Relaxed point defects in Y2Ge2O7 (P41212)

Each is one defect in a periodic cell, named by the atoms that it adds and removes. Nearby atoms may have rearranged, and its site needn't be the most stable one. Unless it was free, the lattice is the bulk crystal's, which may come from another functional.

One O vacancy (Ge16O55Y16, charge +2), loosely relaxed in r2SCAN:
87
Lattice="6.8138 6.8138 0 -6.8138 6.8138 0 0 0 12.411" pbc="T T T"
O 2.029 8.841 0.001
O -4.657 5.985 0.549
O 2.165 5.863 0.556
O -0.434 4.494 0.875
O -0.406 11.329 0.882
Y -2.568 5.83 1.415
Y 4.266 5.849 1.397
O -2.908 3.643 1.549
Ge 0.681 5.756 1.479
O 6.254 7.047 1.546
O -2.872 10.445 1.543
Ge 0.682 12.627 1.484
O -0.53 7.018 1.552
Y -0.803 9.199 1.647
Ge 2.705 9.18 1.619
Y -0.912 2.413 1.668
O 3.832 7.923 2.225
O -2.892 7.915 2.358
Ge -3.907 9.362 2.402
O 1.195 2.345 2.498
O 1.24 9.237 2.576
O 1.37 5.379 3.092
O -5.437 5.478 3.094
O -2.41 5.529 3.64
O 4.431 5.572 3.639
O -1.114 2.948 4.001
O -1.111 9.72 4.013
O -3.702 9.752 4.257
Y 4.403 7.666 4.517
Ge -2.323 10.899 4.528
Ge -2.382 4.07 4.595
Y -2.314 7.527 4.57
O -0.231 0.515 4.707
Ge -5.768 6.127 4.716
Ge 1.104 6.086 4.708
O -0.173 7.283 4.698
O 3.179 9.675 4.668
Y 0.889 2.518 4.823
Y 1.007 9.35 4.798
O 2.339 7.221 5.322
O -4.499 7.276 5.304
O 1.069 4.604 5.659
O 0.958 11.464 5.653
O -2.033 4.786 6.204
O -2.221 11.405 6.206
O 4.649 7.77 6.761
O -2.211 7.88 6.753
O 0.46 2.316 7.107
O 0.404 9.154 7.088
Y -4.297 7.702 7.587
Y 2.534 7.822 7.614
Ge -0.688 1.046 7.697
O -6.301 6.583 7.704
O 0.469 6.642 7.715
Ge -0.729 7.918 7.703
O 2.862 9.994 7.74
Ge -2.744 4.435 7.814
Y 0.714 4.502 7.839
Ge 4.086 4.491 7.883
Y 0.852 11.217 7.895
O 2.941 3.11 8.157
O -3.866 5.7 8.414
O 2.905 5.701 8.399
O -1.285 4.404 8.77
O -1.243 11.246 8.774
O -1.333 1.381 9.32
O -1.434 8.185 9.32
O 2.424 8.055 9.835
O -4.47 8.009 9.915
Ge 2.55 2.907 10.012
O 1.104 3.925 10.053
O 1.112 10.646 10.188
Y -4.401 5.903 10.747
Y 2.386 6.014 10.769
Ge 2.368 9.519 10.795
O -3.169 3.905 10.866
O 3.632 3.943 10.871
O 0.206 6.284 10.858
Ge -1.056 7.495 10.932
Ge 5.816 7.496 10.929
O 0.234 13.067 10.862
Y -0.984 4.244 10.995
Y -0.964 11.078 11.016
O -2.319 6.379 11.535
O 4.517 6.408 11.529
O -0.825 2.157 11.865
O -0.948 8.977 11.857

One Y vacancy (Ge16O56Y15, charge -3), relaxed in r2SCAN:
87
Lattice="6.8138 6.8138 0 -6.8138 6.8138 0 0 0 12.411" pbc="T T T"
O -4.686 5.725 0.525
O 2.115 5.987 0.585
O -0.351 4.5 0.836
O -0.557 11.423 0.845
Y -2.569 5.873 1.44
O -2.842 3.657 1.521
Y 4.276 5.775 1.45
Ge 0.627 5.867 1.531
Ge 0.646 12.538 1.483
O 3.687 3.743 1.625
O 6.356 7.087 1.599
Ge -4.145 9.186 1.639
Ge 2.772 9.168 1.594
Y -0.852 2.432 1.677
O -0.675 6.996 1.688
O 3.952 7.944 2.217
O -3.351 7.761 2.303
O 1.165 2.501 2.564
O 1.376 9.142 2.579
O 1.354 5.469 3.131
O 1.297 12.182 3.124
O -2.429 5.574 3.7
O 4.414 5.616 3.681
O -1.105 2.981 4.017
Y -2.315 7.807 4.313
O -1.104 9.83 4.258
Y 4.433 7.699 4.508
Ge -2.357 4.108 4.64
Y 0.982 9.408 4.64
O -3.661 9.76 4.636
Ge -2.381 10.961 4.636
O -0.201 0.524 4.732
Ge -5.724 6.142 4.72
Y 1.011 2.558 4.763
Ge 1.067 6.13 4.753
O -0.185 7.348 4.795
O 3.205 9.705 4.754
O 2.366 7.222 5.325
O -4.462 7.288 5.274
O 1 4.636 5.68
O 1.043 11.491 5.692
O -1.983 4.72 6.276
O 4.649 4.901 6.256
O -2.176 7.838 6.578
O 4.672 7.851 6.755
O 0.474 2.315 7.106
O 0.449 9.122 7.11
Ge -0.699 7.807 7.519
O 0.548 6.573 7.614
Y -4.175 7.814 7.6
Y 2.549 7.82 7.585
Ge -0.654 1.049 7.681
O -6.258 6.596 7.734
O 2.898 3.192 7.824
O 2.881 9.994 7.839
Ge -2.705 4.428 7.882
Y 0.865 4.411 7.913
Ge 4.091 4.475 7.889
Y 0.857 11.215 7.898
O -3.832 5.715 8.413
O 2.961 5.736 8.482
O -1.211 4.355 8.789
O -1.231 11.166 8.797
O -1.565 7.823 9.09
O 5.448 8.146 9.297
O -4.393 8.056 9.837
O 2.356 8.059 9.799
O 1.096 3.81 10.205
O 1.131 10.714 10.2
O -3.159 3.931 10.73
Y -4.41 5.964 10.744
O 0.207 6.223 10.727
Ge 2.374 9.541 10.744
Ge 2.373 2.71 10.806
Y 2.39 6.002 10.797
Ge -1.062 7.443 10.78
O 0.225 13.106 10.84
O 3.615 3.951 10.861
Ge 5.773 7.488 10.929
Y -0.991 4.259 11.033
Y -0.979 11.011 11.123
O -2.303 6.352 11.513
O 4.488 6.414 11.537
O -0.816 8.942 11.55
O -0.958 2.159 11.854
O 2.272 8.784 12.337
O -4.748 8.785 12.395

One Y vacancy (Ge16O56Y15, charge -2, atomic moments summing to 0.9 μB), loosely relaxed in r2SCAN:
87
Lattice="6.8138 6.8138 0 -6.8138 6.8138 0 0 0 12.411" pbc="T T T"
O -4.673 5.742 0.513
O 2.175 5.943 0.573
O -0.53 11.437 0.845
O -0.46 4.636 0.924
Y -2.643 5.83 1.434
Y 4.327 5.774 1.456
O -0.531 7.055 1.537
Ge 0.666 12.555 1.48
O -2.927 3.631 1.581
O 3.701 3.75 1.619
Ge 0.749 5.81 1.555
O 6.38 7.102 1.602
Ge 2.727 9.101 1.609
Ge -4.119 9.184 1.63
Y -0.879 2.426 1.694
O 3.961 7.928 2.214
O -3.307 7.759 2.297
O 1.177 2.532 2.54
O 1.298 8.899 2.569
O 1.325 12.173 3.112
O 1.378 5.465 3.165
O -2.379 5.587 3.653
O 4.404 5.611 3.694
O -1.111 2.973 4.011
O -1.129 9.811 4.253
Y -2.361 7.795 4.379
Y 4.417 7.694 4.524
Ge -2.37 4.113 4.59
O 3.175 9.721 4.637
O -0.21 0.521 4.695
Ge -5.742 6.131 4.714
O -0.212 7.336 4.726
Y 0.959 9.387 4.658
O -3.675 9.76 4.651
Ge -2.388 10.956 4.652
Y 0.995 2.554 4.764
Ge 1.051 6.136 4.788
O 2.346 7.235 5.342
O -4.484 7.278 5.277
O 0.98 4.63 5.682
O 1.019 11.479 5.677
O -2.038 4.736 6.229
O 4.659 4.891 6.266
O -2.182 7.82 6.626
O 4.665 7.858 6.765
O 0.465 2.315 7.096
O 0.444 9.117 7.086
O 0.544 6.569 7.615
Y -4.203 7.815 7.6
Ge -0.697 7.813 7.554
Y 2.545 7.822 7.595
Ge -0.661 1.056 7.694
O -6.272 6.595 7.735
O 2.892 3.19 7.819
Ge -2.719 4.437 7.846
O 2.874 9.997 7.805
Y 0.869 4.403 7.916
Ge 4.093 4.465 7.897
Y 0.847 11.213 7.888
O -3.836 5.718 8.408
O 2.962 5.733 8.477
O -1.226 4.37 8.764
O -1.226 11.16 8.796
O -1.519 7.871 9.139
O -1.336 1.364 9.321
O -4.378 8.059 9.833
O 2.376 8.068 9.804
O 1.097 3.814 10.201
O 1.138 10.714 10.193
Y -4.397 5.971 10.715
Ge 2.382 2.716 10.794
O -3.158 3.934 10.776
O 3.627 3.955 10.848
Y 2.424 6.002 10.761
O 0.228 6.229 10.765
Ge -1.034 7.46 10.823
Ge 2.374 9.544 10.757
O 0.25 13.128 10.87
Y -0.995 4.274 10.995
Ge 5.795 7.509 10.952
Y -0.968 11.019 11.103
O -2.288 6.365 11.539
O 4.503 6.432 11.542
O -0.806 8.955 11.604
O -0.951 2.193 11.878
O 2.225 8.774 12.344
O -4.751 8.81 12.392

One Ge vacancy (Ge15O56Y16, charge -4), loosely relaxed in r2SCAN:
87
Lattice="6.8138 6.8138 0 -6.8138 6.8138 0 0 0 12.411" pbc="T T T"
O -4.666 5.771 0.518
O 2.085 5.85 0.66
O -0.431 4.504 0.938
O -0.508 11.289 0.879
Y 4.249 5.787 1.364
Ge 0.642 12.544 1.413
O -2.883 3.623 1.542
Y -2.567 5.812 1.479
O 6.276 7.028 1.455
Ge 2.731 9.153 1.534
Y -0.897 2.391 1.647
Ge -4.087 9.145 1.562
O -2.897 10.429 1.595
Ge 0.665 5.736 1.721
O -0.575 6.981 1.653
Y -0.888 9.17 1.811
O -3 7.894 2.212
O 3.856 7.907 2.18
O 1.207 2.396 2.434
O 1.255 9.259 2.455
O 1.341 12.281 3.03
O 1.256 5.392 3.33
O 4.426 5.567 3.595
O -2.467 5.554 3.703
O -1.129 2.949 3.938
O -1.106 9.834 4.039
Y 4.374 7.663 4.491
O -3.671 9.713 4.535
O -0.273 0.506 4.558
Ge -2.361 4.071 4.614
O -0.219 7.349 4.564
Ge -2.418 10.924 4.575
Y 0.99 2.497 4.699
Ge -5.809 6.123 4.66
Y -2.379 7.685 4.698
O 3.182 9.689 4.653
Y 0.986 9.298 4.818
Ge 0.932 6.134 5.145
O 2.362 7.246 5.168
O -4.584 7.271 5.231
O 0.895 4.415 5.619
O 0.955 11.472 5.588
O -2.042 4.709 6.248
O 4.553 4.827 6.202
O 4.661 7.816 6.717
O -2.368 7.927 6.694
O 0.857 9.192 6.924
O 0.826 6.397 7.041
O 0.445 2.278 7.071
Y 2.463 7.815 7.537
O -6.299 6.512 7.639
Y -4.194 7.836 7.582
Ge -0.659 0.992 7.65
Y 0.917 11.091 7.824
Y 0.877 4.437 7.865
Ge -2.65 4.499 7.915
Ge 4.091 4.466 7.897
O 2.857 3.224 7.998
O 3.056 9.984 8.083
O -3.806 5.749 8.459
O 3.035 5.756 8.555
O -1.184 11.237 8.721
O -1.153 4.471 8.816
O 5.506 8.109 9.294
O 2.375 8.04 9.781
O -4.649 8.057 9.815
O -1.855 8.717 9.855
O 1.165 10.67 10.181
O 1.155 3.928 10.267
Ge 2.478 9.547 10.648
Ge 2.47 2.745 10.678
Y -4.438 6.002 10.719
O 0.133 6.39 10.708
O -3.115 3.982 10.833
Y 2.351 6.044 10.799
Ge 5.785 7.472 10.935
Y -0.99 10.771 10.91
O 0.158 12.994 10.949
O 3.618 4.062 10.979
Y -0.936 4.339 11.032
Ge -1.142 7.601 10.976
O -2.324 6.384 11.627
O 4.411 6.547 11.587
O -0.88 2.182 11.824
O -0.648 8.895 12.102
O -4.567 8.777 12.303
O 2.286 8.779 12.272

One Ge vacancy (Ge15O56Y16, charge -3, atomic moments summing to 0.8 μB), loosely relaxed in r2SCAN:
87
Lattice="6.8138 6.8138 0 -6.8138 6.8138 0 0 0 12.411" pbc="T T T"
O -4.651 5.781 0.52
O 2.097 5.841 0.677
O -0.425 4.517 0.928
O -0.468 11.299 0.874
Y -2.546 5.807 1.418
Y 4.267 5.797 1.376
Ge 0.667 12.561 1.433
O -2.866 3.622 1.531
O 6.29 7.032 1.477
O -0.563 7.003 1.64
Ge -4.08 9.166 1.609
Ge 2.749 9.154 1.57
O -2.877 10.434 1.595
Y -0.868 2.401 1.664
Ge 0.667 5.743 1.728
Y -0.843 9.198 1.738
O -2.982 7.893 2.214
O 3.881 7.913 2.198
O 1.225 2.399 2.491
O 1.266 9.27 2.474
O -5.434 5.51 3.053
O 1.191 5.396 3.361
O 4.431 5.571 3.605
O -2.461 5.55 3.651
O -1.103 2.957 3.965
O -1.097 9.817 3.999
Y -2.363 7.665 4.493
Y 4.391 7.66 4.523
O -3.628 9.666 4.52
O -0.219 0.521 4.626
Ge -2.351 4.082 4.599
O -0.246 7.353 4.603
O 3.197 9.698 4.64
Ge -2.403 10.913 4.558
Y 1.014 2.522 4.742
Ge -5.752 6.142 4.696
Y 0.993 9.317 4.811
Ge 0.935 6.148 5.183
O 2.352 7.28 5.187
O -4.493 7.265 5.314
O 0.99 11.483 5.606
O 1.051 4.427 5.661
O -2.013 4.764 6.215
O 4.595 4.793 6.191
O -2.363 7.829 6.668
O 4.647 7.781 6.746
O 0.777 9.195 6.93
O 0.437 2.283 7.113
O 0.748 6.423 7.053
Y 2.422 7.826 7.546
Ge -0.681 0.995 7.679
O -6.273 6.548 7.693
Y -4.294 7.844 7.694
Y 0.897 11.095 7.823
O 2.861 3.204 7.925
Ge -2.659 4.512 7.871
Y 0.869 4.455 7.882
Ge 4.065 4.479 7.874
O 3.02 10.015 7.931
O 2.972 5.736 8.537
O -3.785 5.77 8.469
O -1.22 11.291 8.722
O -1.181 4.449 8.802
O -1.311 1.315 9.321
O -1.782 8.616 9.621
O 2.403 8.043 9.797
O -4.662 8.059 9.872
O 1.144 10.642 10.181
O 1.12 3.916 10.28
Y -4.448 5.955 10.719
O 0.143 6.373 10.679
Ge 2.437 9.523 10.713
Ge 2.389 2.741 10.764
O -3.145 3.951 10.833
Y 2.347 6.026 10.804
Ge 5.784 7.468 10.949
Ge -1.152 7.583 10.859
Y -1.01 10.826 10.889
O 0.164 12.996 10.942
O 3.604 4.001 10.957
Y -0.971 4.326 11.021
O -2.321 6.373 11.569
O 4.422 6.499 11.578
O -0.899 2.175 11.843
O -0.769 8.903 12.009
O 2.224 8.769 12.325
O -4.631 8.787 12.374

One interstitial O atom (Ge16O57Y16, charge -2), loosely relaxed in r2SCAN:
89
Lattice="6.8138 6.8138 0 -6.8138 6.8138 0 0 0 12.411" pbc="T T T"
O 2.125 8.911 0.001
O 1.398 3.019 0.199
O 2.19 5.933 0.538
O -4.653 5.671 0.596
O -0.548 4.619 0.918
O -0.478 11.306 0.911
Y -2.529 5.85 1.424
Ge 0.698 5.794 1.435
Y 4.246 5.768 1.405
Ge -4.101 9.063 1.385
O 6.294 7.026 1.497
O -0.486 7.081 1.521
O -2.908 10.395 1.544
Ge 0.668 12.546 1.507
Y -0.637 2.45 1.579
O -2.803 3.614 1.641
Ge 2.776 9.187 1.635
Y -0.901 9.215 1.704
O 3.816 7.859 2.238
O -2.897 7.92 2.315
O 1.364 2.126 2.596
O 1.267 9.26 2.552
O 1.329 5.408 3.073
O 1.298 12.23 3.149
O 4.394 5.55 3.643
O -2.407 5.565 3.663
O -1.039 2.963 3.952
O -1.061 9.797 4.012
Y -2.404 7.666 4.52
Y 4.433 7.665 4.471
Ge -2.317 4.069 4.563
O 3.227 9.673 4.628
Ge -2.336 10.902 4.604
O -0.217 0.501 4.74
Y 1.055 2.521 4.739
Ge 1.055 6.115 4.695
O -0.2 7.342 4.663
O -3.588 9.694 4.729
Ge -5.759 6.11 4.774
Y 1.038 9.361 4.771
O -4.486 7.234 5.344
O 2.328 7.236 5.295
O 0.996 4.637 5.632
O 1.041 11.431 5.695
O -2.043 4.733 6.205
O -1.983 11.607 6.208
O 4.649 7.819 6.718
O -2.144 7.778 6.776
O 0.45 2.296 7.064
O 0.451 9.111 7.117
Ge -0.672 1.023 7.638
Y 2.577 7.821 7.639
O 2.912 3.196 7.687
O -6.282 6.565 7.673
O 0.559 6.583 7.747
Y -4.26 7.838 7.669
Ge -0.669 7.837 7.718
Ge 4.123 4.445 7.814
Ge -2.712 4.466 7.847
O 2.892 10.01 7.786
Y 0.884 4.379 7.891
Y 0.883 11.214 7.941
O 3.019 5.724 8.398
O -3.818 5.743 8.457
O -1.217 4.379 8.748
O -1.227 11.178 8.772
O -1.381 8.105 9.338
O 5.454 8.083 9.265
O -4.663 8.139 9.811
O 2.474 8.05 9.859
O 1.14 3.886 10.093
O 1.084 10.609 10.179
Y 2.432 5.881 10.704
O -3.164 3.976 10.774
Y -4.332 6.139 10.831
Ge 2.407 9.557 10.779
O 3.614 3.872 10.851
O 0.299 6.296 10.888
Ge 5.763 7.45 10.907
O 0.245 13.079 10.926
Ge 2.285 2.677 11.015
Y -0.928 4.25 10.984
Ge -0.991 7.478 10.977
Y -1.014 11.027 11.007
O -2.164 6.229 11.494
O 4.525 6.299 11.499
O -1.123 2.127 11.82
O -0.841 8.971 11.871
O -3.741 8.187 12.199

One interstitial O atom (Ge16O57Y16, charge -1, atomic moments summing to 0.9 μB), loosely relaxed in r2SCAN:
89
Lattice="6.8138 6.8138 0 -6.8138 6.8138 0 0 0 12.411" pbc="T T T"
O 2.113 8.898 0.001
O 1.443 2.903 0.151
O 2.199 5.887 0.531
O -4.637 5.665 0.585
O -0.452 4.544 0.883
O -0.463 11.295 0.908
Y -2.522 5.815 1.432
Ge 0.715 5.784 1.446
Y 4.265 5.773 1.407
O -0.493 7.045 1.511
O 6.311 7.012 1.49
Ge -4.068 9.078 1.506
Ge 0.687 12.534 1.502
Y -0.719 2.404 1.62
O -2.801 3.609 1.618
Ge 2.777 9.179 1.629
O -2.892 10.398 1.563
Y -0.863 9.203 1.712
O 3.859 7.876 2.219
O -2.888 7.901 2.307
O 1.336 2.173 2.596
O 1.278 9.236 2.553
O 1.351 5.413 3.079
O 1.323 12.231 3.141
O 4.399 5.552 3.639
O -2.396 5.558 3.659
O -1.044 2.959 3.959
O -1.057 9.795 4.005
Y -2.39 7.657 4.534
Y 4.433 7.654 4.49
Ge -2.318 4.067 4.571
O 3.227 9.671 4.623
Ge -2.335 10.9 4.597
O -0.211 0.505 4.725
Ge 1.062 6.118 4.699
O -0.194 7.342 4.655
O -3.588 9.687 4.701
Y 1.049 2.529 4.762
Ge -5.756 6.112 4.764
Y 1.039 9.364 4.778
O -4.483 7.235 5.34
O 2.331 7.237 5.304
O 0.997 4.641 5.636
O 1.039 11.437 5.689
O -2.038 4.743 6.204
O -1.994 11.601 6.206
O 4.655 7.819 6.724
O -2.142 7.779 6.774
O 0.452 2.3 7.069
O 0.454 9.115 7.105
Ge -0.669 1.027 7.648
Y -4.254 7.831 7.648
Y 2.58 7.822 7.632
O 2.905 3.196 7.712
O -6.277 6.571 7.686
Ge -0.664 7.846 7.711
Ge 4.12 4.448 7.815
Ge -2.714 4.465 7.838
O 0.559 6.589 7.754
O 2.889 10.011 7.789
Y 0.876 4.392 7.876
Y 0.874 11.215 7.922
O 3.015 5.726 8.406
O -3.821 5.739 8.452
O -1.224 4.386 8.751
O -1.228 11.184 8.773
O -1.369 8.133 9.33
O 5.454 8.105 9.272
O -4.611 8.118 9.814
O 2.455 8.062 9.858
O 1.121 3.895 10.104
O 1.097 10.644 10.194
Y 2.423 5.921 10.7
O 3.618 3.89 10.845
O -3.171 3.982 10.798
Y -4.376 6.063 10.793
Ge 2.399 9.56 10.784
Ge 2.297 2.714 10.904
O 0.264 6.288 10.896
Ge 5.756 7.466 10.91
O 0.234 13.091 10.924
Y -0.965 4.258 10.977
Ge -0.998 7.496 10.962
Y -1.007 11.044 11.004
O -2.235 6.328 11.526
O 4.517 6.315 11.502
O -1.117 2.142 11.829
O -0.893 8.978 11.879
O -3.875 8.224 12.259

One interstitial Y atom (Ge16O56Y17, charge +3), loosely relaxed in r2SCAN:
89
Lattice="6.8138 6.8138 0 -6.8138 6.8138 0 0 0 12.411" pbc="T T T"
O 2.579 2.583 0.001
Y -5.7 7.923 0.001
O 1.964 8.775 -0.001
O 2.14 5.785 0.614
O -4.744 5.983 0.556
O -0.331 11.227 0.839
O -0.518 4.454 0.899
Y -2.561 5.844 1.412
Y 4.243 5.883 1.416
O -3.04 3.666 1.517
Ge 0.645 5.687 1.522
O -0.542 6.971 1.546
O 6.362 7.008 1.501
Y -0.843 9.138 1.633
Ge 2.623 9.158 1.613
Ge 0.664 12.425 1.634
O -2.65 10.578 1.744
Y -1.114 2.49 1.8
Ge -3.94 9.427 1.92
O 1.149 2.266 2.199
O -2.942 7.948 2.168
O 3.813 7.949 2.22
O 1.182 9.22 2.584
O 1.227 5.263 3.156
O 1.412 12.209 3.195
O -2.473 5.549 3.628
O 4.411 5.601 3.693
O -1.152 2.984 3.989
O -3.796 9.716 4.024
O -1.172 9.688 4.024
Y -2.414 7.609 4.494
Ge -2.458 10.845 4.461
O -0.242 0.541 4.631
Ge -2.443 4.096 4.6
Y 4.346 7.657 4.553
Y 0.926 2.549 4.736
O -0.258 7.259 4.707
O 3.131 9.682 4.659
Ge -5.806 6.137 4.791
Ge 1.012 6.054 4.76
Y 0.931 9.319 4.812
O 2.267 7.214 5.3
O -4.535 7.275 5.358
O 1.043 4.569 5.706
O 0.853 11.453 5.677
O -2.051 4.765 6.203
O -2.476 11.146 6.205
O 4.641 7.664 6.733
O -2.242 7.854 6.702
O 0.462 2.277 7.05
O 0.401 9.079 7.108
Ge -0.675 1.006 7.619
Y 2.508 7.743 7.597
Ge -0.758 7.823 7.649
O 0.447 6.553 7.702
Y -4.261 7.739 7.672
O 2.871 9.945 7.747
Ge -2.715 4.371 7.807
O -6.27 6.57 7.78
Y 0.8 4.396 7.915
Ge 4.034 4.353 7.948
Y 0.846 11.158 7.855
O 2.906 3.014 8.387
O 2.877 5.639 8.384
O -3.827 5.661 8.424
O -1.21 11.221 8.717
O -1.262 4.339 8.78
O 5.397 8.224 9.215
O -1.55 8.036 9.252
O 2.404 7.996 9.824
O 1.138 3.874 10.24
O -4.546 7.964 10.216
O 1.139 10.627 10.191
Ge 2.615 2.875 10.495
Y -4.322 5.701 10.612
O 3.766 4.165 10.671
Y 2.326 5.973 10.778
Ge 5.615 7.479 10.776
Ge 2.346 9.435 10.797
O -3.145 3.772 10.89
O 0.159 6.27 10.867
Ge -1.126 7.457 10.887
O 0.196 13.173 10.908
Y -0.967 4.251 10.997
Y -0.929 11.055 10.991
O -2.358 6.293 11.51
O 4.413 6.489 11.571
O -1.029 8.953 11.795
O -0.822 2.07 11.854

One interstitial Y atom (Ge16O56Y17, charge +4, atomic moments summing to 0.9 μB), loosely relaxed in r2SCAN:
89
Lattice="6.8138 6.8138 0 -6.8138 6.8138 0 0 0 12.411" pbc="T T T"
Y 1.188 1.188 0.006
O -4.121 9.478 0.021
O 2.14 5.8 0.607
O -4.738 6.03 0.56
O -0.515 4.452 0.894
O -0.355 11.234 0.858
Y -2.566 5.833 1.414
Y 4.245 5.908 1.385
O 6.389 7.032 1.436
O -3.042 3.66 1.518
Ge 0.649 5.681 1.517
O -0.546 6.96 1.548
Y -0.83 9.121 1.622
Ge 2.619 9.151 1.611
O -2.719 10.552 1.644
Ge 0.666 12.436 1.615
Y -1.114 2.492 1.793
Ge -3.938 9.406 2.143
O 1.147 2.252 2.208
O -2.936 7.932 2.226
O 3.825 7.95 2.212
O 1.181 9.194 2.585
O 1.244 5.252 3.147
O 1.405 12.206 3.178
O -2.477 5.521 3.627
O 4.419 5.575 3.648
O -1.162 2.969 3.993
O -1.189 9.67 4.003
O -3.806 9.75 4.032
Y -2.387 7.549 4.519
Ge -2.424 10.854 4.474
O -0.253 0.525 4.608
Ge -2.454 4.076 4.608
Y 4.339 7.643 4.55
Ge 1.025 6.039 4.748
O -0.246 7.242 4.703
O 3.125 9.659 4.666
Y 0.877 2.527 4.768
Ge -5.808 6.127 4.769
Y 0.932 9.311 4.809
O 2.274 7.194 5.306
O -4.545 7.277 5.348
O 1.055 4.556 5.701
O 0.845 11.453 5.67
O 4.358 4.36 6.203
O -2.055 4.765 6.203
O 4.644 7.656 6.74
O -2.254 7.871 6.709
O 0.467 2.269 7.062
O 0.384 9.088 7.1
Ge -0.682 1.005 7.642
Y -4.282 7.695 7.644
Y 2.5 7.747 7.597
O 0.431 6.567 7.702
Ge -0.77 7.839 7.66
O 2.853 9.942 7.741
Ge -2.732 4.365 7.802
O -6.281 6.564 7.807
Y 0.747 4.425 7.896
Ge 4.048 4.391 7.936
Y 0.84 11.154 7.858
O 2.945 3.009 8.382
O 2.858 5.627 8.393
O -3.835 5.657 8.423
O -1.224 11.236 8.747
O -1.284 4.338 8.78
O -1.411 1.417 9.232
O -1.559 8.055 9.261
O 2.382 7.999 9.818
O 1.131 3.877 10.196
O -4.546 7.975 10.231
O 1.141 10.641 10.198
Ge 2.618 2.891 10.28
Y -4.32 5.704 10.622
O 3.751 4.124 10.75
Y 2.315 5.986 10.779
Ge 5.63 7.488 10.794
Ge 2.343 9.435 10.797
O -3.149 3.773 10.893
O 0.15 6.266 10.859
Ge -1.129 7.461 10.89
Y -0.974 4.247 10.993
Y -0.909 11.062 11.011
O 0.222 13.207 10.973
O -2.357 6.296 11.517
O 4.419 6.48 11.553
O -1.013 8.954 11.797
O -0.776 2.08 11.853
O 1.96 8.772 12.408

One interstitial Ge atom (Ge17O56Y16, charge +4), loosely relaxed in r2SCAN:
89
Lattice="6.8138 6.8138 0 -6.8138 6.8138 0 0 0 12.411" pbc="T T T"
Ge 0.887 0.892 0.022
O 1.993 8.814 0
O 2.142 5.824 0.535
O -4.807 6.202 0.547
O -0.493 4.505 0.897
O -0.421 11.321 0.904
O -0.248 0.321 1.376
Y 4.173 5.823 1.388
Y -2.54 5.884 1.419
O -3.027 3.71 1.512
Ge 0.674 5.748 1.493
O -0.54 7.006 1.537
O -2.832 10.478 1.515
Ge 2.663 9.172 1.61
Y -0.858 9.161 1.688
Ge 0.699 12.417 1.668
Y -1.04 2.576 1.824
Ge -4.01 9.338 2.072
O 3.894 7.963 2.163
O -2.947 7.923 2.255
O 1.11 2.379 2.446
O 1.21 9.248 2.566
O 1.384 5.415 3.093
O -5.355 5.396 3.201
O -2.425 5.548 3.625
O 4.481 5.582 3.593
O -1.137 2.983 4.012
O -1.134 9.722 4
O -3.736 9.747 4.083
Y -2.367 7.589 4.544
Y 4.371 7.653 4.539
Ge -2.397 10.882 4.481
O -0.229 0.519 4.601
Ge -2.422 4.101 4.61
O 3.157 9.681 4.637
Ge 1.061 6.087 4.728
O -0.213 7.287 4.679
Y 0.939 2.547 4.773
Ge -5.774 6.146 4.803
Y 0.971 9.34 4.809
O 2.309 7.228 5.309
O -4.512 7.295 5.347
O 1.061 4.6 5.664
O 0.916 11.467 5.688
O 4.506 4.523 6.186
O -2.04 4.795 6.2
O 4.656 7.715 6.726
O -2.196 7.864 6.745
O 0.461 2.293 7.048
O 0.429 9.112 7.095
Ge -0.666 1.028 7.614
Y 2.536 7.78 7.604
O 0.492 6.582 7.727
Y -4.252 7.776 7.654
Ge -0.706 7.857 7.68
Ge -2.701 4.396 7.804
O -6.283 6.584 7.826
O 2.883 9.969 7.773
Y 0.819 4.416 7.88
Ge 4.059 4.398 7.903
Y 0.854 11.18 7.874
O 2.892 3.097 8.214
O -3.816 5.678 8.408
O 2.936 5.689 8.414
O -1.246 4.38 8.777
O -1.232 11.268 8.783
O -1.398 1.469 9.219
O -1.38 8.191 9.31
O 2.434 8.027 9.846
O -4.381 7.933 9.951
O 1.112 3.844 10.185
O 1.151 10.714 10.245
Ge 2.474 2.756 10.546
Y -4.241 5.787 10.587
Y 2.357 5.947 10.704
Ge 5.618 7.515 10.748
Ge 2.358 9.482 10.8
O -3.106 3.793 10.906
O 3.664 3.97 10.877
O 0.199 6.263 10.872
Ge -1.058 7.479 10.908
Y -0.934 4.269 10.986
O -6.471 6.59 11.049
Y -0.997 10.971 10.992
O -2.304 6.318 11.514
O 4.521 6.378 11.489
O -0.63 2.006 11.889
O -0.989 8.947 11.865
O 2.133 2.145 12.404
